Relaxed point defects in Hf7ZrO16 (P-1)

Each is one defect in a periodic cell, named by the atoms that it adds and removes. Nearby atoms may have rearranged, and its site needn't be the most stable one. Unless it was free, the lattice is the bulk crystal's, which may come from another functional.

F in place of one O atom (FHf28O63Zr4, atomic moments summing to 0.8 μB), loosely relaxed in r2SCAN:
96
Lattice="5.1109 -3.9382 -7.9499 -6.3198 -8.2262 0.003 -5.5709 4.271 -7.9427" pbc="T T T"
O -4.411 -5.34 -15.013
O -1.251 -1.216 -15.01
O -7.11 -6.054 -14.012
O -3.872 -1.955 -14.024
Hf -3.651 -4.032 -13.632
Hf -0.496 0.083 -13.632
O -2.513 -5.727 -13.019
O 0.635 -1.616 -13.01
Hf -6.592 -5.017 -12.207
Hf -3.444 -0.908 -12.178
O -5.655 -7.064 -12.04
O -2.501 -2.955 -12.032
O -4.513 -4.773 -11.787
O -1.354 -0.655 -11.794
Hf -3.565 -6.809 -11.647
Hf -0.426 -2.707 -11.649
O -1.621 -7.483 -11.062
O -6.988 -3.351 -11.067
O 1.511 -3.382 -11.049
O -3.801 0.743 -11.012
O -7.656 -6.092 -10.82
O -4.478 -2.005 -10.801
Hf -6.522 -7.796 -10.208
Hf -3.361 -3.702 -10.199
O -4.32 -8.173 -10.051
O -1.172 -4.08 -10.067
O -9.649 -4.089 -10.046
O -6.504 0.039 -10.031
O -3.07 -5.789 -9.827
O 0.069 -1.667 -9.824
Hf -0.865 -6.179 -9.68
Zr -6.202 -2.063 -9.665
Zr 2.282 -2.052 -9.671
Hf -3.033 2.039 -9.658
O 0.278 -7.884 -9.073
O -5.056 -3.787 -9.032
O 3.434 -3.762 -9.041
O -1.894 0.353 -9.048
O -5.753 -6.504 -8.818
O -2.599 -2.401 -8.82
Hf -3.811 -7.168 -8.21
O 0.326 -5.088 -8.233
Hf -9.164 -3.051 -8.189
Hf -0.657 -3.067 -8.217
Hf -6.008 1.064 -8.208
O -8.206 -5.09 -8.067
O -2.874 -9.198 -8.043
O -5.05 -0.97 -8.04
O -1.735 -6.938 -7.87
O -7.073 -2.815 -7.806
O 1.433 -2.785 -7.811
O -3.907 1.297 -7.844
Hf -0.778 -8.946 -7.682
Hf -6.116 -4.856 -7.668
Hf 2.367 -4.829 -7.667
Hf -2.955 -0.732 -7.69
O -1.026 -1.402 -7.064
O -4.156 -5.518 -7.027
O -4.887 -8.249 -6.847
O -10.23 -4.128 -6.839
O -1.727 -4.144 -6.847
O -7.067 -0.029 -6.849
Zr -0.459 -5.81 -6.343
Hf -3.747 -9.946 -6.228
Zr -9.083 -5.845 -6.215
Hf -5.938 -1.713 -6.23
O -6.846 -6.235 -6.063
O -3.718 -2.111 -6.089
O -2.464 0.273 -5.85
O -0.264 -7.945 -5.842
O -5.614 -3.807 -5.848
O 2.877 -3.8 -5.834
Hf -3.435 -4.126 -5.714
Hf -0.255 -0.11 -5.692
O 0.888 -1.783 -5.065
F -2.255 -5.928 -5.045
O -2.972 -8.597 -4.878
O -8.294 -4.527 -4.852
O -5.153 -0.418 -4.866
O 0.2 -4.539 -4.79
Hf -6.366 -5.201 -4.244
Hf -3.219 -1.085 -4.244
O -5.447 -7.265 -4.068
O -2.265 -3.161 -4.126
O -4.232 -5.005 -3.924
O -1.139 -0.848 -3.854
Hf -0.168 -2.886 -3.7
Hf -3.408 -7.055 -3.622
O -7.43 -6.285 -2.886
O -4.28 -2.205 -2.927
Hf -3.135 -3.852 -2.259
Hf -6.327 -7.989 -2.238
O -2.866 -5.95 -1.867
O 0.331 -1.83 -1.865
O -5.527 -6.677 -0.89
O -2.371 -2.556 -0.889

F in place of one O atom (FHf28O63Zr4, charge -1), loosely relaxed in r2SCAN:
96
Lattice="5.1109 -3.9382 -7.9499 -6.3198 -8.2262 0.003 -5.5709 4.271 -7.9427" pbc="T T T"
O -4.4 -5.369 -14.987
O -1.274 -1.244 -14.99
O -7.107 -6.06 -14.027
O -3.931 -1.964 -14.021
Hf -3.627 -4.054 -13.634
Hf -0.497 0.076 -13.635
O -2.488 -5.735 -13.006
O 0.599 -1.571 -12.97
Hf -6.603 -5.043 -12.215
Hf -3.439 -0.939 -12.21
O -5.624 -7.069 -12.05
O -2.501 -2.975 -12.04
O -4.511 -4.771 -11.793
O -1.399 -0.679 -11.782
Hf -3.55 -6.789 -11.611
Hf -0.425 -2.694 -11.646
O -6.985 -3.404 -11.054
O 1.525 -3.356 -11.05
O -3.859 0.704 -11.057
O -1.602 -7.463 -11.001
O -7.726 -6.235 -11.021
O -4.495 -2.007 -10.841
Hf -6.52 -7.793 -10.218
Hf -3.377 -3.682 -10.178
O -4.308 -8.167 -10.023
O -9.704 -4.1 -10.045
O -1.153 -4.073 -10.035
O -6.507 0.045 -10.045
O -3.062 -5.764 -9.801
O 0.079 -1.652 -9.824
Hf -3.073 2.014 -9.798
Zr -6.213 -2.075 -9.671
Zr 2.301 -2.046 -9.671
Hf -0.846 -6.16 -9.647
O -1.892 0.392 -9.073
O 0.298 -7.862 -9.022
O 3.439 -3.778 -9.042
O -5.036 -3.749 -9.009
F -7.839 -5.024 -8.875
O -5.756 -6.504 -8.828
O -2.583 -2.349 -8.845
Hf -3.84 -7.146 -8.195
Hf -0.667 -3.036 -8.214
Hf -5.977 1.077 -8.216
O 0.292 -5.078 -8.069
Hf -9.099 -3.109 -8.119
O -2.874 -9.191 -8.036
O -5.01 -0.897 -8.038
O -3.835 1.398 -7.9
O -1.734 -6.918 -7.845
O -6.998 -2.75 -7.805
O 1.424 -2.799 -7.821
Hf -0.772 -8.98 -7.689
Hf 2.379 -4.841 -7.681
Hf -2.936 -0.679 -7.683
Hf -6.162 -4.823 -7.609
O -1.006 -1.372 -7.079
O -4.2 -5.499 -7.026
O -10.323 -4.158 -6.91
O -1.739 -4.112 -6.857
O -4.885 -8.245 -6.837
O -7.054 -0.022 -6.848
Hf -3.744 -9.939 -6.224
Zr -0.59 -5.846 -6.231
Zr -9.057 -5.744 -6.162
Hf -5.907 -1.712 -6.237
O -6.849 -6.222 -6.085
O -3.71 -2.107 -6.083
O -0.277 -7.949 -5.854
O 2.865 -3.807 -5.854
O -5.617 -3.794 -5.788
O -2.453 0.278 -5.85
Hf -3.424 -4.192 -5.681
Hf -0.261 -0.081 -5.682
O -2.293 -5.892 -5.055
O 0.879 -1.784 -5.064
O -2.977 -8.622 -4.878
O 0.184 -4.52 -4.875
O -5.147 -0.406 -4.856
O -8.318 -4.559 -4.689
Hf -3.22 -1.071 -4.256
Hf -6.361 -5.177 -4.219
O -5.434 -7.228 -4.091
O -2.281 -3.125 -4.094
O -1.133 -0.83 -3.862
O -4.278 -4.941 -3.832
Hf -3.349 -6.991 -3.685
Hf -0.211 -2.868 -3.721
O -4.261 -2.155 -2.861
O -7.395 -6.278 -2.842
Hf -6.281 -7.967 -2.23
Hf -3.137 -3.867 -2.242
O -2.847 -5.961 -1.868
O 0.3 -1.852 -1.906
O -5.535 -6.679 -0.864
O -2.358 -2.56 -0.877

F in place of one O atom (FHf56O127Zr8, charge +1), loosely relaxed in r2SCAN:
192
Lattice="10.6818 -8.2092 -0.0072 11.4307 4.288 -7.9529 1.2089 12.1643 7.9469" pbc="T T T"
O 18.447 -0.001 -6.854
O 13.102 4.121 -6.848
Hf 19.582 -1.695 -6.238
Zr 14.248 2.401 -6.227
O 16.482 2.016 -6.068
O 11.111 6.133 -6.065
O 19.886 -3.782 -5.858
O 14.545 0.295 -5.856
Hf 16.752 -0.083 -5.701
Hf 11.407 4.037 -5.693
O 17.894 -1.763 -5.075
O 12.533 2.341 -5.07
O 17.206 -4.499 -4.853
O 11.852 -0.408 -4.86
O 20.355 -0.36 -4.877
O 15.033 3.717 -4.852
Hf 13.788 -1.074 -4.252
Hf 11.616 7.153 -4.254
Hf 8.462 3.047 -4.244
Hf 16.96 3.049 -4.249
O 14.737 -3.108 -4.092
O 9.402 0.996 -4.086
O 17.886 0.989 -4.079
O 12.559 5.117 -4.092
O 15.878 -0.818 -3.864
O 19.102 3.246 -3.931
O 10.54 3.301 -3.861
O 13.699 7.408 -3.866
Hf 16.831 -2.844 -3.706
Hf 11.481 1.248 -3.708
Hf 14.652 5.375 -3.704
Hf 19.919 1.187 -3.625
O 13.416 0.587 -3.104
O 8.088 4.704 -3.088
O 16.601 4.711 -3.109
O 11.231 8.84 -3.137
O 12.731 -2.149 -2.879
O 7.413 1.957 -2.875
O 15.904 1.972 -2.885
O 10.557 6.092 -2.876
O 19.059 6.063 -2.894
O 13.735 10.184 -2.872
Hf 13.869 -3.839 -2.26
Hf 8.531 0.256 -2.254
Hf 17.008 0.265 -2.258
Hf 11.688 4.383 -2.266
Hf 20.19 4.387 -2.258
Hf 14.853 8.482 -2.26
O 10.74 -0.129 -2.093
O 5.4 3.999 -2.099
O 13.896 4.009 -2.108
O 8.572 8.1 -2.113
O 17.061 8.095 -2.108
O 11.712 12.22 -2.102
O 14.151 -5.929 -1.882
O 8.825 -1.827 -1.876
O 17.337 -1.807 -1.879
O 11.962 2.291 -1.877
O 20.462 2.292 -1.876
O 15.149 6.398 -1.884
Hf 11.029 -2.222 -1.742
Zr 5.694 1.89 -1.724
Zr 14.18 1.912 -1.731
Hf 8.86 5.989 -1.719
Hf 17.356 6.007 -1.727
Zr 12.016 10.118 -1.721
O 12.173 -3.905 -1.099
O 6.843 0.173 -1.09
O 15.338 0.196 -1.112
O 9.989 4.302 -1.115
O 18.491 4.297 -1.126
O 13.15 8.393 -1.114
O 11.478 -6.655 -0.889
O 6.142 -2.548 -0.866
O 14.643 -2.536 -0.888
O 9.292 1.552 -0.869
O 17.805 1.561 -0.895
O 12.451 5.669 -0.878
O 20.954 5.68 -0.89
O 15.618 9.782 -0.888
Hf 8.079 -3.2 -0.261
Hf 2.736 0.894 -0.268
Hf 11.227 0.915 -0.269
Hf 5.898 5.01 -0.271
Hf 14.393 5.02 -0.27
Hf 17.556 9.129 -0.276
Hf 12.214 13.239 -0.265
Hf 9.055 9.131 -0.239
O 9.029 -5.23 -0.099
O 3.69 -1.138 -0.124
O 12.211 -1.129 -0.141
O 6.846 2.984 -0.098
O 15.344 2.985 -0.102
O 9.999 7.092 -0.129
O 18.508 7.096 -0.14
O 13.164 11.203 -0.102
O 10.176 -2.946 0.108
O 4.824 1.144 0.131
O 13.322 1.149 0.12
O 7.989 5.255 0.094
O 16.489 5.259 0.086
O 11.146 9.368 0.129
O 19.649 9.381 0.126
O 14.304 13.481 0.093
Hf 11.119 -5.002 0.257
Hf 5.775 -0.893 0.275
Hf 14.313 -0.87 0.256
Hf 8.936 3.23 0.259
Hf 17.434 3.228 0.256
Hf 12.094 7.332 0.268
Hf 20.597 7.345 0.264
Hf 15.254 11.443 0.26
O 7.737 -1.55 0.92
O 2.37 2.557 0.883
O 10.87 2.567 0.873
O 5.546 6.679 0.877
O 14.033 6.678 0.878
O 8.693 10.785 0.884
O 17.195 10.789 0.873
O 11.852 14.897 0.882
O 10.187 -0.193 1.129
O 4.835 3.935 1.102
O 13.338 3.935 1.101
O 7.992 8.059 1.111
O 16.492 8.062 1.095
O 11.157 12.154 1.1
Zr 11.428 -1.883 1.638
Hf 5.964 2.246 1.712
Hf 14.473 2.237 1.714
Zr 9.137 6.339 1.73
Zr 17.639 6.348 1.718
Hf 12.293 10.456 1.719
O 8.18 1.842 1.864
O 2.879 5.95 1.857
O 11.36 5.948 1.876
O 6.003 10.055 1.873
O 14.503 10.064 1.871
O 9.182 14.173 1.88
O 11.623 -3.959 2.09
O 14.772 0.147 2.098
O 6.278 0.157 2.102
O 9.429 4.23 2.096
O 17.931 4.241 2.088
O 12.59 8.365 2.097
Hf 8.449 -0.164 2.234
Hf 3.147 3.846 2.259
Hf 11.645 3.857 2.255
Hf 6.298 7.975 2.268
Hf 14.798 7.98 2.252
Hf 9.466 12.085 2.258
F 9.638 -1.987 2.868
O 4.273 2.164 2.869
O 12.768 2.152 2.86
O 7.419 6.273 2.882
O 15.921 6.28 2.872
O 10.595 10.387 2.874
O 12.068 -0.609 3.105
O 6.744 3.53 3.088
O 15.24 3.531 3.087
O 9.913 7.654 3.101
Hf 8.679 2.879 3.704
Hf 3.352 6.981 3.713
Hf 11.851 6.987 3.699
Hf 6.499 11.083 3.702
O 9.625 0.805 3.833
O 4.287 4.936 3.855
O 12.788 4.934 3.854
O 7.444 9.052 3.861
O 10.768 3.112 4.087
O 5.426 7.234 4.096
O 13.929 7.24 4.087
O 8.592 11.346 4.089
Hf 11.719 1.087 4.239
Hf 6.366 5.187 4.247
Hf 14.87 5.191 4.239
Hf 9.534 9.312 4.246
O 8.305 4.519 4.849
O 6.126 12.741 4.848
O 2.972 8.639 4.851
O 11.473 8.645 4.854
O 10.797 5.899 5.064
O 5.444 10.008 5.08
Hf 11.922 4.201 5.689
Hf 6.577 8.318 5.698
O 8.787 7.948 5.854
O 3.446 12.026 5.854
O 12.214 2.115 6.06
O 6.86 6.225 6.069
Zr 9.082 5.842 6.222
Hf 3.744 9.938 6.23
O 10.229 4.123 6.845
O 4.88 8.24 6.846

F in place of one O atom (FHf28O63Zr4, charge +1), loosely relaxed in HSE06:
96
Lattice="5.1109 -3.9382 -7.9499 -6.3198 -8.2262 0.003 -5.5709 4.271 -7.9427" pbc="T T T"
O -4.418 -5.328 -15.011
O -1.241 -1.207 -15.029
O -7.107 -6.044 -14.003
O -3.91 -1.937 -14.029
Hf -3.633 -4.044 -13.629
Hf -0.486 0.084 -13.63
O -2.519 -5.733 -13.032
O 0.631 -1.618 -13.022
Hf -6.604 -5.025 -12.193
Hf -3.433 -0.91 -12.179
O -5.663 -7.062 -12.026
O -2.501 -2.953 -12.03
O -4.515 -4.774 -11.81
O -1.352 -0.656 -11.806
Hf -3.566 -6.81 -11.648
Hf -0.415 -2.704 -11.65
O -1.617 -7.47 -11.059
O 1.52 -3.36 -11.052
O -6.985 -3.335 -11.08
O -3.812 0.753 -11.051
O -7.652 -6.089 -10.805
O -4.476 -1.993 -10.801
Hf -6.527 -7.795 -10.2
Hf -3.366 -3.698 -10.2
O -4.323 -8.172 -10.041
O -9.649 -4.082 -10.043
O -1.158 -4.084 -10.036
O -6.505 0.039 -10.043
O -3.064 -5.789 -9.831
O 0.075 -1.666 -9.827
Hf -0.863 -6.179 -9.693
Zr -6.194 -2.066 -9.662
Zr 2.291 -2.044 -9.673
Hf -3.034 2.031 -9.662
O 0.269 -7.876 -9.07
O -5.068 -3.789 -9.055
O 3.434 -3.759 -9.065
O -1.912 0.345 -9.068
O -5.755 -6.51 -8.804
O -2.604 -2.414 -8.803
Hf -3.823 -7.154 -8.208
Hf -9.164 -3.052 -8.18
Hf -0.67 -3.042 -8.217
Hf -6.001 1.059 -8.215
O -8.215 -5.087 -8.06
O 0.313 -5.082 -8.083
O -2.871 -9.181 -8.043
O -5.056 -0.97 -8.04
O -3.907 1.298 -7.854
O -1.712 -6.904 -7.847
O -7.068 -2.812 -7.819
O 1.433 -2.8 -7.826
Hf -0.779 -8.959 -7.688
Hf -6.121 -4.852 -7.67
Hf 2.418 -4.824 -7.689
Hf -2.958 -0.726 -7.69
O -1.028 -1.388 -7.078
O -4.16 -5.498 -7.039
O -4.874 -8.242 -6.833
O -10.217 -4.119 -6.818
O -1.703 -4.148 -6.809
O -7.056 -0.017 -6.834
Zr -0.468 -5.83 -6.308
Hf -3.745 -9.937 -6.232
Zr -9.085 -5.838 -6.215
Hf -5.937 -1.707 -6.227
O -6.853 -6.228 -6.056
O -3.721 -2.106 -6.075
O -0.271 -7.909 -5.863
O 2.882 -3.805 -5.854
O -2.464 0.277 -5.857
O -5.616 -3.802 -5.849
Hf -3.449 -4.118 -5.714
Hf -0.256 -0.101 -5.697
F -2.264 -5.947 -5.088
O 0.872 -1.797 -5.089
O -2.977 -8.614 -4.855
O 0.176 -4.565 -4.836
O -8.297 -4.536 -4.836
O -5.153 -0.428 -4.847
Hf -6.371 -5.199 -4.246
Hf -3.223 -1.07 -4.24
O -5.449 -7.258 -4.066
O -2.278 -3.148 -4.107
O -4.222 -5.002 -3.926
O -1.13 -0.848 -3.864
Hf -0.173 -2.87 -3.705
Hf -3.408 -7.065 -3.609
O -7.419 -6.272 -2.869
O -4.263 -2.178 -2.88
Hf -6.321 -7.979 -2.246
Hf -3.135 -3.854 -2.25
O -2.859 -5.952 -1.87
O 0.331 -1.834 -1.888
O -5.523 -6.683 -0.879
O -2.365 -2.56 -0.881

F in place of one O atom (FHf28O63Zr4, atomic moments summing to 0.7 μB), loosely relaxed in HSE06:
96
Lattice="5.1109 -3.9382 -7.9499 -6.3198 -8.2262 0.003 -5.5709 4.271 -7.9427" pbc="T T T"
O -4.404 -5.327 -15.034
O -1.252 -1.199 -15.026
O -7.112 -6.05 -14.004
O -3.876 -1.953 -14.025
Hf -3.649 -4.034 -13.635
Hf -0.498 0.081 -13.636
O -2.523 -5.733 -13.037
O 0.629 -1.618 -13.028
Hf -6.593 -5.015 -12.205
Hf -3.449 -0.905 -12.176
O -5.658 -7.057 -12.031
O -2.505 -2.949 -12.032
O -4.508 -4.772 -11.799
O -1.348 -0.653 -11.803
Hf -0.423 -2.703 -11.651
Hf -3.56 -6.81 -11.65
O -1.624 -7.476 -11.075
O 1.514 -3.365 -11.058
O -6.981 -3.339 -11.075
O -3.795 0.756 -11.021
O -7.647 -6.087 -10.805
O -4.474 -1.998 -10.786
Hf -6.522 -7.793 -10.206
Hf -3.36 -3.696 -10.203
O -1.182 -4.073 -10.066
O -4.322 -8.175 -10.041
O -9.643 -4.082 -10.041
O -6.505 0.04 -10.021
O -3.067 -5.791 -9.832
O 0.077 -1.669 -9.83
Hf -0.864 -6.178 -9.683
Zr -6.195 -2.064 -9.662
Zr 2.284 -2.056 -9.667
Hf -3.03 2.038 -9.656
O 0.269 -7.888 -9.085
O 3.416 -3.763 -9.056
O -1.899 0.351 -9.058
O -5.064 -3.789 -9.047
O -5.754 -6.509 -8.806
O -2.598 -2.407 -8.808
O 0.32 -5.091 -8.26
Hf -3.817 -7.167 -8.21
Hf -9.165 -3.05 -8.186
Hf -0.657 -3.065 -8.218
Hf -6.011 1.072 -8.208
O -8.21 -5.088 -8.054
O -2.877 -9.195 -8.04
O -5.052 -0.97 -8.036
O -1.728 -6.938 -7.875
O -7.066 -2.812 -7.823
O 1.434 -2.779 -7.815
O -3.904 1.299 -7.849
Hf -0.776 -8.946 -7.686
Hf -6.114 -4.853 -7.669
Hf 2.35 -4.826 -7.659
Hf -2.952 -0.731 -7.691
O -1.025 -1.394 -7.073
O -4.156 -5.506 -7.035
O -4.877 -8.24 -6.83
O -10.218 -4.121 -6.822
O -1.724 -4.142 -6.836
O -7.056 -0.02 -6.836
Zr -0.453 -5.784 -6.351
Hf -3.748 -9.94 -6.229
Zr -9.087 -5.84 -6.214
Hf -5.938 -1.704 -6.23
O -6.853 -6.233 -6.055
O -3.72 -2.107 -6.077
O -0.254 -7.945 -5.859
O -5.616 -3.804 -5.854
O -2.463 0.278 -5.858
O 2.874 -3.797 -5.837
Hf -3.448 -4.12 -5.708
Hf -0.256 -0.111 -5.692
F -2.259 -5.913 -5.051
O 0.879 -1.784 -5.073
O -2.969 -8.603 -4.863
O -5.154 -0.422 -4.856
O -8.301 -4.541 -4.84
O 0.199 -4.546 -4.763
Hf -6.373 -5.203 -4.241
Hf -3.222 -1.078 -4.241
O -5.45 -7.262 -4.057
O -2.27 -3.157 -4.113
O -4.235 -5.008 -3.928
O -1.138 -0.844 -3.86
Hf -0.164 -2.885 -3.696
Hf -3.405 -7.058 -3.613
O -7.427 -6.275 -2.865
O -4.273 -2.203 -2.919
Hf -3.135 -3.848 -2.252
Hf -6.334 -7.984 -2.234
O -2.858 -5.951 -1.876
O 0.333 -1.827 -1.871
O -5.528 -6.689 -0.874
O -2.376 -2.561 -0.875

V in place of one Zr atom (Hf28O64VZr3, charge -3, atomic moments summing to 2 μB), loosely relaxed in r2SCAN:
96
Lattice="5.1109 -3.9382 -7.9499 -6.3198 -8.2262 0.003 -5.5709 4.271 -7.9427" pbc="T T T"
O -4.382 -5.336 -15.028
O -1.208 -1.213 -15.04
O -7.091 -6.067 -14.022
O -3.697 -1.974 -14.038
Hf -3.643 -4.006 -13.638
Hf -0.491 0.073 -13.64
O -2.494 -5.722 -13.01
O 0.646 -1.608 -13
Hf -6.577 -5.007 -12.219
Hf -3.49 -0.939 -12.232
O -5.643 -7.061 -12.051
O -2.486 -2.988 -12.007
O -4.498 -4.778 -11.778
O -1.367 -0.668 -11.817
Hf -3.549 -6.799 -11.635
Hf -0.417 -2.696 -11.643
O -1.633 -7.47 -11.003
O -6.993 -3.408 -11.015
O 1.511 -3.38 -11.045
O -3.805 0.734 -11.038
O -7.669 -6.126 -10.852
O -4.495 -2.02 -10.825
Hf -6.527 -7.798 -10.22
Hf -3.353 -3.693 -10.188
O -6.497 0.035 -10.053
O -4.316 -8.173 -10.037
O -9.673 -4.097 -10.039
O -1.16 -4.079 -10.041
O -3.068 -5.768 -9.799
O 0.069 -1.66 -9.815
Zr -6.206 -2.068 -9.667
Zr 2.287 -2.066 -9.651
Hf -3.04 2.046 -9.678
Hf -0.844 -6.155 -9.606
O 0.294 -7.864 -9.041
O -5.045 -3.77 -9.015
O 3.432 -3.775 -9.034
O -1.891 0.359 -9.048
O -2.585 -2.36 -8.853
O -5.765 -6.498 -8.834
Hf -3.814 -7.17 -8.21
Hf -9.166 -3.057 -8.218
Hf -0.654 -3.077 -8.196
Hf -5.998 1.064 -8.224
O -8.196 -5.095 -8.119
O 0.315 -5.082 -8.142
O -5.033 -0.982 -8.053
O -2.866 -9.206 -8.037
O -1.76 -6.952 -7.86
O -3.911 1.292 -7.863
O -7.071 -2.813 -7.801
O 1.418 -2.796 -7.778
Hf -6.128 -4.848 -7.662
Hf -2.949 -0.73 -7.678
Hf -0.761 -8.904 -7.64
Hf 2.328 -4.873 -7.642
O -4.2 -5.523 -7.05
O -1.014 -1.381 -7.063
O -1.783 -4.063 -6.883
O -7.045 -0.046 -6.867
O -4.884 -8.247 -6.846
O -10.219 -4.126 -6.849
V -0.775 -5.781 -6.293
Hf -3.73 -9.946 -6.231
Zr -9.067 -5.833 -6.236
Hf -5.917 -1.724 -6.23
O -6.845 -6.229 -6.061
O -3.718 -2.11 -6.068
O 2.897 -3.79 -5.854
O -0.232 -7.972 -5.835
O -5.623 -3.814 -5.833
O -2.465 0.28 -5.841
Hf -3.397 -4.227 -5.688
Hf -0.257 -0.089 -5.677
O 0.898 -1.761 -5.062
O -2.347 -5.878 -5.006
O -2.963 -8.637 -4.869
O 0.222 -4.516 -4.885
O -5.153 -0.41 -4.867
O -8.296 -4.508 -4.831
Hf -6.377 -5.177 -4.222
Hf -3.217 -1.089 -4.247
O -5.429 -7.232 -4.077
O -2.272 -3.119 -4.091
O -1.132 -0.827 -3.855
O -4.326 -4.918 -3.812
Hf -3.341 -6.977 -3.71
Hf -0.158 -2.921 -3.75
O -7.433 -6.289 -2.878
O -4.282 -2.171 -2.883
Hf -3.141 -3.856 -2.266
Hf -6.309 -7.984 -2.238
O -2.861 -5.946 -1.869
O 0.323 -1.84 -1.892
O -5.532 -6.663 -0.877
O -2.358 -2.557 -0.897

V in place of one Zr atom (Hf28O64VZr3, charge -2, atomic moments summing to 2.7 μB), loosely relaxed in r2SCAN:
96
Lattice="5.1109 -3.9382 -7.9499 -6.3198 -8.2262 0.003 -5.5709 4.271 -7.9427" pbc="T T T"
O -4.379 -5.324 -15.039
O -1.207 -1.202 -15.044
O -7.092 -6.068 -14.017
O -3.7 -1.971 -14.036
Hf -3.647 -4.004 -13.642
Hf -0.499 0.077 -13.643
O -2.503 -5.734 -13.027
O 0.638 -1.621 -13.018
Hf -6.576 -5.006 -12.218
Hf -3.492 -0.934 -12.235
O -5.647 -7.059 -12.035
O -2.49 -2.984 -12.005
O -4.492 -4.779 -11.78
O -1.359 -0.668 -11.818
Hf -3.55 -6.792 -11.639
Hf -0.424 -2.701 -11.642
O 1.516 -3.369 -11.05
O -1.632 -7.463 -11.023
O -6.988 -3.402 -11.013
O -3.801 0.741 -11.041
O -7.663 -6.114 -10.832
O -4.489 -2.011 -10.815
Hf -6.531 -7.797 -10.215
Hf -3.353 -3.694 -10.188
O -4.314 -8.175 -10.042
O -9.668 -4.101 -10.026
O -1.16 -4.076 -10.045
O -6.496 0.033 -10.045
O -3.067 -5.772 -9.808
O 0.076 -1.663 -9.825
Zr -6.206 -2.066 -9.676
Zr 2.294 -2.069 -9.659
Hf -3.042 2.043 -9.683
Hf -0.843 -6.156 -9.607
O 0.285 -7.87 -9.052
O -1.899 0.353 -9.053
O -5.049 -3.779 -9.03
O 3.426 -3.784 -9.049
O -5.767 -6.507 -8.829
O -2.586 -2.369 -8.844
Hf -3.81 -7.174 -8.21
Hf -0.657 -3.081 -8.192
Hf -9.171 -3.05 -8.216
Hf -6.001 1.068 -8.222
O -8.204 -5.094 -8.067
O 0.314 -5.078 -8.148
O -5.035 -0.981 -8.051
O -2.871 -9.211 -8.039
O -1.76 -6.953 -7.863
O -3.903 1.302 -7.853
O -7.067 -2.817 -7.816
O 1.423 -2.793 -7.8
Hf -6.115 -4.847 -7.67
Hf -2.952 -0.737 -7.681
Hf -0.761 -8.902 -7.641
Hf 2.325 -4.873 -7.644
O -4.194 -5.517 -7.062
O -1.013 -1.374 -7.066
O -1.774 -4.059 -6.873
O -7.038 -0.04 -6.859
O -4.876 -8.239 -6.837
O -10.21 -4.113 -6.826
V -0.774 -5.784 -6.288
Hf -3.729 -9.944 -6.226
Zr -9.076 -5.834 -6.217
Hf -5.916 -1.721 -6.229
O -6.855 -6.225 -6.059
O -3.717 -2.105 -6.065
O 2.892 -3.789 -5.854
O -0.234 -7.975 -5.831
O -5.624 -3.817 -5.842
O -2.467 0.289 -5.85
Hf -3.392 -4.228 -5.689
Hf -0.25 -0.092 -5.68
O 0.893 -1.769 -5.072
O -2.35 -5.882 -5.008
O -2.963 -8.643 -4.861
O 0.22 -4.523 -4.875
O -5.157 -0.419 -4.855
O -8.304 -4.521 -4.837
Hf -6.369 -5.179 -4.222
Hf -3.218 -1.098 -4.244
O -5.432 -7.235 -4.075
O -2.274 -3.119 -4.087
O -1.133 -0.827 -3.869
O -4.325 -4.918 -3.816
Hf -0.159 -2.922 -3.751
Hf -3.342 -6.977 -3.709
O -7.427 -6.28 -2.87
O -4.277 -2.165 -2.878
Hf -3.142 -3.858 -2.262
Hf -6.306 -7.986 -2.236
O -2.859 -5.948 -1.869
O 0.323 -1.842 -1.89
O -5.535 -6.671 -0.871
O -2.361 -2.563 -0.89
